Relaxed crystal structures

MnCoAs (F-43m), relaxed in r2SCANh:
{"group": "F-43m", "cell": {"a": 5.73}, "sites": [["As", "4a", 0, 0, 0], ["Mn", "4b", 0.5, 0.5, 0.5], ["Co", "4c", 0.25, 0.25, 0.25]]}
